Relaxed point defects in C6B5N5 (Cm)

Each is one defect in a periodic cell, named by the atoms that it adds and removes. Nearby atoms may have rearranged, and its site needn't be the most stable one. Unless it was free, the lattice is the bulk crystal's, which may come from another functional.

One interstitial H atom (B45C54HN45, charge -1), loosely relaxed in r2SCAN+rVV10:
145
Lattice="3.8038 0 7.9585 -8.8626 0 3.9074 1.9019 -14.92 3.9792" pbc="T T T"
C -0.578 -2.436 1.256
C -0.861 -3.66 1.92
C -0.864 -1.216 1.91
C -1.438 -3.658 3.211
C -1.418 -1.216 3.228
N -1.393 -6.175 3.325
H -3.036 -4.949 3.341
N -5.003 -1.254 3.304
C -2.019 -4.922 3.779
C -1.712 -2.457 3.877
B -1.617 -9.92 4.028
B 1.909 -7.517 4.013
B -1.651 -7.409 4.014
B -5.298 -2.502 3.955
B -5.259 -0.002 3.973
C 1.303 -14.911 5.226
C 1.315 -12.467 5.219
C 1.35 -10.035 5.227
C -2.281 -4.885 5.246
C -2.3 -2.443 5.196
N -2.214 -12.421 5.332
N -2.197 -9.922 5.342
N -5.853 -7.495 5.269
N 1.352 -7.494 5.331
N -2.247 -7.43 5.326
N -5.856 -5.002 5.273
N 1.366 -5.002 5.339
N -5.836 -2.503 5.285
N 1.366 -2.504 5.343
N -5.819 0 5.295
N 1.359 -0.002 5.345
C 1.026 -13.694 5.88
C 1.053 -11.248 5.877
B -6.125 -8.75 5.906
B -6.119 -6.245 5.935
B -6.113 -3.749 5.944
C -2.543 -3.689 5.872
C -2.572 -1.237 5.851
B -2.505 -13.673 5.981
B -2.485 -11.173 5.994
B -2.498 -8.675 5.987
B 1.064 -8.748 5.959
B -2.526 -6.17 5.969
B 1.077 -6.243 5.991
B 1.082 -3.749 5.999
B -6.099 -1.25 5.951
B 1.081 -1.253 6
C 0.466 -13.69 7.198
C -6.694 -11.232 7.154
C 0.485 -11.228 7.206
N -6.687 -8.781 7.24
C -3.09 -3.691 7.216
C -3.132 -1.226 7.182
N -3.071 -13.67 7.301
N -3.055 -11.164 7.312
N 0.493 -8.784 7.288
N -3.062 -8.652 7.312
N -6.66 -6.268 7.263
N 0.506 -6.271 7.308
N -3.08 -6.137 7.307
N -6.657 -3.757 7.271
N 0.504 -3.759 7.313
N -6.658 -1.252 7.272
N 0.51 -1.254 7.318
C -6.988 -12.46 7.808
C -6.962 -10.018 7.839
C -3.414 -0.007 7.831
C 0.188 -14.915 7.863
C 0.193 -12.459 7.858
C 0.214 -10.017 7.892
B -6.933 -5.006 7.926
C -3.372 -4.903 7.898
C 3.779 -4.905 7.94
B -6.935 -2.503 7.93
C -3.398 -2.463 7.853
C 3.774 -2.458 7.895
B -6.936 -0.002 7.934
B -3.338 -12.419 7.964
B -3.327 -9.916 7.971
B 0.208 -7.52 7.96
B -3.357 -7.406 7.973
B 3.834 -7.41 8.021
B 0.21 -5.008 7.957
B 0.217 -2.504 7.965
B 0.233 -0.003 7.978
C -0.386 -14.918 9.179
C -0.37 -12.473 9.175
C -0.341 -10.037 9.186
C -3.942 -4.885 9.184
C 3.226 -4.887 9.22
C -3.97 -2.448 9.165
C -3.98 -0.002 9.156
N -3.902 -12.42 9.284
N 3.276 -12.423 9.334
N -3.891 -9.92 9.292
N 3.309 -9.926 9.349
N -0.38 -7.494 9.265
N -3.928 -7.426 9.285
N 3.306 -7.434 9.347
N -0.408 -5.001 9.255
N -0.378 -2.503 9.273
N -0.337 -0.002 9.295
C -0.664 -13.701 9.835
C -0.636 -11.253 9.833
C -4.241 -3.673 9.828
C -4.259 -1.224 9.817
B -4.186 -13.671 9.939
B -4.172 -11.174 9.948
B -4.185 -8.679 9.946
B -0.645 -8.749 9.906
B -4.227 -6.174 9.919
B -0.687 -6.245 9.911
B -0.693 -3.746 9.913
B -0.636 -1.251 9.942
B 2.988 -13.673 9.987
B 3.014 -11.177 10.002
B 3.034 -8.684 10.011
B 2.975 -6.185 9.975
C -4.817 -1.221 11.134
C -1.23 -13.693 11.151
C -1.206 -11.231 11.159
N -1.219 -8.782 11.233
N -1.255 -6.267 11.23
N -4.793 -6.142 11.244
N -1.263 -3.757 11.233
C -4.806 -3.685 11.151
N -4.752 -13.67 11.258
N 2.421 -13.671 11.306
N -4.735 -11.167 11.268
N 2.45 -11.168 11.321
N -4.74 -8.658 11.267
N 2.478 -8.664 11.332
C -1.499 -12.465 11.81
C -1.483 -10.018 11.84
C 5.666 -14.919 11.862
B -5.021 -12.421 11.922
B -5 -9.92 11.933
B -1.506 -7.518 11.905
B -1.529 -5.006 11.897
B 2.155 -12.421 11.97
C -2.062 -12.473 13.13
C -2.034 -10.034 13.135
C -2.353 -13.7 13.79
C -2.324 -11.252 13.783
C -2.915 -13.692 15.105

One interstitial H atom (B90C108HN90, charge +1), relaxed in r2SCAN+rVV10:
289
Lattice="-10.5489 0 7.8627 10.9801 0 8.0064 0.2156 14.92 7.9345" pbc="T T T"
C -0.883 1.21 1.916
C -1.436 1.217 3.23
C -1.385 3.672 3.246
N 2.222 1.253 3.379
C -1.703 2.443 3.901
C -1.672 4.901 3.932
B -5.263 -0.001 3.976
B 1.928 -0.001 4.03
B 1.964 2.501 4.047
C -2.262 2.435 5.214
C -2.221 4.879 5.215
N -5.827 0 5.295
N 1.356 0.001 5.346
C 4.933 2.443 5.259
N 1.369 7.499 5.346
N 1.384 2.503 5.358
N 1.416 5.004 5.37
C -2.555 1.211 5.872
C 4.635 1.219 5.917
C -2.516 3.661 5.871
C 4.672 3.668 5.916
B -6.095 1.249 5.958
B 1.086 1.25 6.009
B 1.115 3.749 6.022
B -2.52 6.173 5.95
B 1.109 6.247 6.014
B 1.071 8.75 5.976
C -3.11 1.219 7.186
C 4.071 1.224 7.228
C -3.078 3.68 7.193
C 4.1 3.684 7.238
C 0.491 11.236 7.215
N -6.653 1.252 7.281
N 0.514 1.253 7.325
N -6.623 3.758 7.293
N 0.535 3.758 7.333
N -3.078 6.135 7.281
N 4.102 6.134 7.327
N 0.532 6.269 7.326
N -3.06 8.652 7.299
N 0.498 8.785 7.303
N 7.699 1.253 7.377
C 3.781 0 7.887
B -6.903 2.502 7.949
C -3.376 2.453 7.852
C 3.799 2.458 7.894
C -3.348 4.9 7.883
C 3.824 4.901 7.923
C 0.22 10.017 7.9
C 0.195 12.461 7.874
B 0.23 0 7.98
B 7.41 0 8.03
B 0.245 2.502 7.987
B 7.427 2.501 8.038
B -6.877 5.007 7.956
B 0.261 5.006 7.991
B 7.434 5.004 8.038
B -3.348 7.405 7.959
B 3.827 7.404 8.001
B 0.233 7.516 7.982
B -3.332 9.916 7.962
B 3.844 9.914 8.006
C 3.216 0 9.207
C -3.932 2.441 9.167
C 3.233 2.444 9.206
C -3.894 4.88 9.176
C 3.267 4.881 9.214
C -0.332 10.035 9.194
C -0.366 12.471 9.187
C -0.384 14.915 9.185
N -7.499 0 9.256
N -0.336 0.001 9.299
N 6.842 0.001 9.348
C 10.406 2.44 9.276
N -7.452 2.502 9.277
N -0.32 2.502 9.306
N -7.416 5.005 9.291
N -0.303 5.003 9.31
N -3.905 7.422 9.276
N 3.26 7.422 9.315
N -0.331 7.497 9.296
N 6.838 7.495 9.342
N -3.892 9.917 9.283
N 3.281 9.917 9.327
N 3.265 12.417 9.326
N 6.858 2.502 9.356
N 6.881 5.002 9.361
C -4.228 1.216 9.827
C -4.189 3.665 9.826
C -0.63 11.245 9.845
C -0.659 13.692 9.847
B -7.755 1.248 9.925
C 2.94 1.221 9.866
B -7.693 3.746 9.949
C 2.969 3.669 9.861
B -4.183 6.171 9.911
B 2.976 6.172 9.946
B -7.698 6.252 9.943
B -4.175 8.676 9.937
B -0.62 8.746 9.93
B -4.183 11.172 9.938
B 6.566 1.249 10.008
B -0.607 1.25 9.96
C 10.179 3.635 9.964
B -0.59 3.749 9.967
B 6.586 3.747 10.017
B -0.595 6.244 9.961
B 6.578 6.243 10.009
B 2.994 8.675 9.977
B 6.546 8.745 9.975
B 2.995 11.17 9.985
B 2.985 13.668 9.984
C -4.786 1.222 11.141
C 2.377 1.226 11.18
C -4.752 3.683 11.151
C 2.4 3.685 11.184
N -4.751 6.134 11.24
N -8.347 8.789 11.219
C -1.195 11.23 11.169
C 5.978 11.231 11.216
C -1.221 13.686 11.161
N -1.169 1.253 11.282
N 6 1.253 11.327
N -8.275 3.76 11.262
N -1.153 3.757 11.287
N 6.021 3.757 11.335
N 2.405 6.133 11.275
N 9.553 6.14 11.322
N -8.278 6.271 11.257
N -1.157 6.267 11.281
N 6.015 6.268 11.328
N -4.738 8.651 11.256
N 2.43 8.651 11.298
N -1.188 8.781 11.259
N 5.981 8.782 11.304
N -4.748 11.163 11.256
N 2.43 11.161 11.305
N -4.767 13.668 11.252
N 2.418 13.668 11.303
C 2.091 0.004 11.844
C -5.053 2.457 11.809
C 2.103 2.459 11.843
C -5.024 4.9 11.84
C -1.493 12.453 11.828
C -1.504 14.907 11.824
B -1.452 0 11.937
B -1.438 2.503 11.943
C 2.129 4.901 11.867
B -8.542 5.008 11.928
B -1.427 5.005 11.944
B -5.025 7.404 11.915
B -8.6 7.521 11.903
B -1.454 7.513 11.937
B -5.016 9.914 11.916
C -1.467 10.013 11.857
C 5.705 10.016 11.903
B -5.037 12.417 11.911
C 5.687 12.457 11.875
B 5.732 2.502 11.989
B 5.747 5.006 11.993
B 2.138 7.405 11.951
B 9.275 7.411 11.998
B 5.717 7.515 11.983
B 2.161 9.913 11.962
B 9.312 9.918 12.005
B 2.145 12.416 11.962
C -5.578 4.881 13.131
C -9.193 10.041 13.104
C -2.02 10.032 13.149
C -2.054 12.468 13.141
C -2.064 14.911 13.142
C 1.529 0.007 13.167
C 1.539 2.446 13.156
C 1.574 4.882 13.162
N -5.591 7.422 13.229
N -5.581 9.917 13.235
C 5.155 10.036 13.196
N -5.602 12.418 13.231
C 5.127 12.472 13.189
C 5.124 14.917 13.19
N -2.013 0.001 13.258
N -1.996 2.503 13.266
N 5.17 2.502 13.31
N -1.985 5.002 13.267
N 5.191 5.003 13.316
N 1.575 7.422 13.268
N 8.73 7.423 13.318
N -2.016 7.495 13.253
N 5.159 7.497 13.3
N 1.599 9.915 13.285
N 8.761 9.918 13.329
N 1.58 12.417 13.282
N 8.754 12.419 13.329
C 1.253 1.227 13.825
C 1.273 3.672 13.805
C -2.318 11.244 13.8
C 4.861 11.249 13.847
C -9.491 11.253 13.753
C -2.344 13.69 13.803
B -2.287 1.25 13.919
B -2.269 3.748 13.924
B -5.873 6.171 13.864
B -2.281 6.243 13.915
B 1.297 6.171 13.89
B -5.865 8.675 13.889
B -2.31 8.745 13.886
B 1.312 8.675 13.934
B 4.872 8.748 13.934
B -5.871 11.171 13.891
B 1.309 11.171 13.941
B -5.886 13.669 13.888
B 1.293 13.67 13.938
C 4.839 13.697 13.85
B 4.908 3.749 13.974
B 4.904 6.245 13.968
B 8.472 8.679 13.984
B 8.48 11.173 13.989
B 8.471 13.67 13.987
C 0.724 3.694 15.141
C -2.885 11.229 15.123
C -10.077 13.697 15.073
C -2.903 13.686 15.117
C 0.694 1.235 15.15
N -2.824 3.757 15.249
N 0.746 6.124 15.238
N -2.839 6.266 15.239
N -6.431 8.651 15.207
N -2.879 8.779 15.214
N -6.436 11.162 15.21
C 4.297 11.235 15.173
N -6.449 13.667 15.208
C 4.277 13.693 15.163
N 4.354 6.269 15.294
N 0.745 8.644 15.257
N 4.31 8.785 15.266
N 0.739 11.16 15.259
N 7.919 11.164 15.309
N 0.725 13.667 15.256
N 7.906 13.669 15.306
C 0.404 -0.001 15.806
C 0.431 2.457 15.816
C 0.506 4.902 15.813
C -3.16 10.014 15.81
C -3.179 12.454 15.783
C 4 12.461 15.83
C -3.182 14.912 15.779
B 0.448 7.409 15.914
B -3.147 7.513 15.891
B 4.063 7.518 15.95
B 0.462 9.915 15.915
C 4.028 10.02 15.863
B -6.72 12.416 15.868
B 0.452 12.417 15.914
B -6.72 14.918 15.87
B 7.632 12.418 15.965
C -3.713 10.033 17.102
C -3.74 12.469 17.096
C 3.438 12.476 17.145
C -3.742 14.914 17.098
C 0.134 4.887 17.241
N -0.159 7.423 17.213
N -0.115 9.917 17.229
C 3.477 10.04 17.156
N -0.114 12.418 17.233
N 3.515 7.5 17.273
N 7.067 12.419 17.284
H 1.141 4.991 17.722
C -4.007 11.246 17.753
C 3.176 11.253 17.804
C -4.025 13.694 17.759
C 3.149 13.7 17.804
B -0.414 6.194 17.876
B -0.424 8.684 17.878
B 3.207 8.752 17.899
B -0.394 11.174 17.891
B -0.397 13.67 17.892
B 6.78 13.67 17.94
C 2.611 11.239 19.13
C -4.584 13.69 19.072
C 2.589 13.697 19.119
N -0.983 8.654 19.197
N -0.957 11.164 19.21
N -0.959 13.669 19.213
C -4.86 14.917 19.733
C 2.343 10.022 19.819
C 2.315 12.465 19.787
B -1.235 12.419 19.871
C 1.754 12.48 21.104
C 1.467 13.703 21.763

One interstitial H atom (B90C108HN90, atomic moments summing to 0.6 μB), relaxed in r2SCAN+rVV10:
289
Lattice="-10.5489 0 7.8627 10.9801 0 8.0064 0.2156 14.92 7.9345" pbc="T T T"
C -0.886 1.214 1.911
C -1.442 1.219 3.225
C -1.392 3.674 3.24
N 2.228 1.254 3.377
C -1.712 2.447 3.896
C -1.676 4.899 3.929
B -5.26 0 3.973
B 1.93 0.001 4.026
B 1.971 2.502 4.045
C -2.269 2.439 5.209
C -2.226 4.878 5.212
N -5.825 0.001 5.293
N 1.359 0.001 5.343
C 4.933 2.445 5.262
N 1.376 7.497 5.347
N 1.389 2.504 5.357
N 1.427 5.004 5.372
C -2.56 1.214 5.87
C 4.634 1.219 5.919
C -2.523 3.662 5.87
C 4.672 3.669 5.919
B -2.521 6.17 5.948
B -6.094 1.25 5.955
B 1.088 1.25 6.005
B 1.122 3.749 6.021
B 1.116 6.246 6.015
B 1.072 8.748 5.976
C -3.114 1.221 7.185
C 4.069 1.225 7.231
C -3.082 3.681 7.193
C 4.099 3.686 7.241
C 0.488 11.233 7.213
N -6.649 1.253 7.279
N 0.517 1.253 7.322
N -6.619 3.758 7.292
N 0.541 3.758 7.332
N -3.079 6.135 7.28
N 4.104 6.136 7.327
N 0.538 6.268 7.327
N -3.059 8.651 7.299
N 0.5 8.782 7.302
N 7.702 1.253 7.374
B -6.934 0 7.933
C 3.779 0 7.889
B -6.899 2.502 7.948
C -3.379 2.455 7.853
C 3.797 2.46 7.897
C -3.35 4.899 7.884
C 3.824 4.902 7.926
C 0.218 10.017 7.901
C 0.191 12.459 7.871
B 0.233 0 7.977
B 7.415 0 8.028
B 0.249 2.503 7.985
B 7.432 2.501 8.036
B -6.871 5.006 7.957
B 0.267 5.005 7.991
B 7.441 5.004 8.037
B -3.346 7.403 7.957
B 3.83 7.405 8.002
B 0.237 7.516 7.982
B -3.328 9.915 7.961
B 3.848 9.915 8.006
C 3.212 0.001 9.208
C -3.934 2.442 9.169
C 3.231 2.447 9.208
C -3.893 4.88 9.177
C 3.266 4.883 9.215
C -0.332 10.036 9.193
C -0.37 12.471 9.186
C -0.387 14.915 9.182
N -7.495 0.001 9.255
N -0.333 0.001 9.296
N 6.845 0.001 9.345
C 10.411 2.444 9.274
N -7.44 2.503 9.279
N -0.316 2.502 9.304
N -7.396 5.004 9.296
N -0.298 5.003 9.31
N -3.902 7.422 9.275
N 3.262 7.424 9.314
N -0.327 7.496 9.297
N 6.841 7.496 9.342
N -3.888 9.917 9.282
N 3.285 9.918 9.326
N 3.268 12.419 9.324
N 6.861 2.502 9.353
N 6.884 5.002 9.36
C -4.229 1.217 9.829
C -4.189 3.666 9.829
C -0.631 11.247 9.844
C -0.663 13.695 9.845
B -7.75 1.25 9.923
C 2.936 1.221 9.868
C 2.966 3.671 9.863
B -7.688 6.249 9.945
B -4.181 6.171 9.913
B 2.974 6.173 9.948
B -4.171 8.675 9.937
B -0.617 8.746 9.931
B -4.179 11.172 9.937
B -0.603 1.25 9.958
B 6.57 1.25 10.006
C 10.183 3.64 9.962
B -7.678 3.746 9.952
B -0.585 3.748 9.966
B 6.592 3.747 10.015
B -0.589 6.244 9.961
B 6.582 6.244 10.008
B 2.995 8.677 9.977
B 6.549 8.746 9.975
B 2.997 11.172 9.983
B 2.987 13.67 9.981
C -4.786 1.224 11.143
C 2.373 1.227 11.181
C -4.751 3.684 11.155
C 2.395 3.688 11.186
N -4.746 6.135 11.242
N -8.345 8.784 11.216
C -1.196 11.231 11.17
C 5.979 11.232 11.217
N -4.764 13.668 11.25
C -1.224 13.689 11.16
N -1.165 1.253 11.279
N 6.003 1.253 11.324
N -8.257 3.76 11.266
N -1.148 3.757 11.286
N 6.023 3.757 11.332
N 2.402 6.137 11.273
N 9.549 6.144 11.318
N -8.26 6.27 11.262
N -1.152 6.267 11.282
N 6.017 6.267 11.326
N -4.733 8.651 11.257
N 2.431 8.653 11.296
N -1.185 8.781 11.259
N 5.982 8.782 11.303
N -4.745 11.163 11.255
N 2.432 11.163 11.303
N 2.421 13.669 11.301
C 2.086 0.002 11.843
C -5.052 2.458 11.812
C 2.097 2.461 11.845
C -5.022 4.901 11.843
C -1.495 12.456 11.827
C -1.508 14.912 11.821
B -1.447 0 11.935
B -1.432 2.502 11.942
C 2.123 4.902 11.868
B -8.528 5.007 11.93
B -1.42 5.005 11.945
B -5.02 7.404 11.916
B 2.134 7.406 11.949
B -8.593 7.519 11.903
B -1.449 7.514 11.938
B -5.011 9.915 11.916
C -1.466 10.015 11.858
C 5.705 10.016 11.904
B -5.034 12.417 11.91
C 5.687 12.458 11.876
B 5.734 2.502 11.986
B 5.749 5.005 11.991
B 9.276 7.409 11.995
B 5.718 7.515 11.982
B 2.161 9.915 11.96
B 9.316 9.918 12.004
B 2.147 12.418 11.959
C -5.575 4.882 13.134
C -9.195 10.037 13.1
C -2.055 12.47 13.142
C -2.068 14.914 13.14
C 1.523 0.003 13.165
C 1.533 2.447 13.156
C 1.565 4.884 13.16
N -5.586 7.423 13.23
N -5.575 9.917 13.236
C -2.018 10.035 13.15
C 5.155 10.036 13.196
N -5.598 12.418 13.23
C 5.126 12.473 13.19
C 5.123 14.918 13.192
N -2.011 0.001 13.255
N -1.992 2.503 13.264
N 5.172 2.502 13.307
N -1.98 5.002 13.267
N 5.191 5.002 13.313
N 1.568 7.426 13.263
N 8.73 7.423 13.317
N -2.01 7.495 13.254
N 5.159 7.496 13.298
N 1.599 9.917 13.282
N 8.764 9.918 13.328
N 1.582 12.419 13.278
N 8.758 12.419 13.327
C 1.248 1.222 13.824
C 1.265 3.673 13.805
C -9.496 11.249 13.75
C -2.318 11.247 13.8
C 4.861 11.249 13.847
C -2.347 13.694 13.803
B -2.28 1.25 13.918
B -2.262 3.748 13.925
B -5.87 6.172 13.866
B -2.273 6.243 13.918
B 1.286 6.174 13.891
B -5.86 8.676 13.89
B -2.305 8.746 13.886
B 1.308 8.676 13.931
B 4.871 8.747 13.932
B -5.867 11.172 13.891
B 1.31 11.172 13.938
B -5.883 13.67 13.886
B 1.296 13.671 13.934
C 4.838 13.698 13.852
B 4.909 3.748 13.971
B 4.904 6.244 13.966
B 8.475 8.677 13.982
B 8.484 11.172 13.987
B 8.477 13.67 13.985
C 0.693 1.233 15.148
C 0.722 3.699 15.144
C -2.884 11.231 15.124
C -10.081 13.694 15.068
C -2.904 13.689 15.117
N -2.826 3.757 15.246
N 0.739 6.133 15.232
N -2.834 6.267 15.239
N -6.426 8.652 15.207
N -2.875 8.781 15.214
N -6.432 11.163 15.209
C 4.296 11.234 15.172
N -6.445 13.668 15.207
C 4.276 13.694 15.164
N 4.357 6.268 15.293
N 0.742 8.648 15.253
N 4.309 8.784 15.263
N 0.741 11.161 15.256
N 7.922 11.163 15.307
N 0.728 13.668 15.253
N 7.91 13.668 15.304
C 0.436 2.455 15.816
C 0.506 4.899 15.815
C -3.157 10.016 15.812
C -3.179 12.456 15.783
C 3.999 12.46 15.83
C -3.184 14.915 15.778
B 0.446 7.406 15.909
B -3.141 7.515 15.891
B 4.063 7.517 15.947
B 0.462 9.915 15.913
C 4.026 10.018 15.862
B -6.717 12.418 15.866
B 0.454 12.417 15.912
B 7.638 12.418 15.964
C -3.711 10.035 17.103
C -3.74 12.471 17.097
C 3.436 12.475 17.144
C -3.743 14.916 17.099
N -0.16 7.425 17.212
N -0.114 9.918 17.227
C 3.475 10.038 17.154
N -0.111 12.418 17.231
C 0.174 4.896 17.261
N 3.517 7.498 17.271
N 7.071 12.418 17.282
H 1.181 5 17.74
C -4.006 11.247 17.754
C 3.173 11.251 17.802
C -4.025 13.696 17.76
C 3.145 13.7 17.805
B -0.406 6.192 17.877
B -0.423 8.682 17.877
B 3.206 8.749 17.896
B -0.391 11.173 17.889
B -0.393 13.671 17.889
B 6.784 13.67 17.938
C 2.607 11.235 19.127
C -4.584 13.691 19.073
C 2.584 13.696 19.117
N -0.982 8.655 19.197
N -0.954 11.164 19.208
N -0.955 13.668 19.21
C -4.861 14.918 19.735
C 2.34 10.018 19.817
C 2.31 12.461 19.784
B -1.23 12.418 19.869
C 1.748 12.475 21.099
C 1.46 13.698 21.76
C 0.617 14.918 23.735
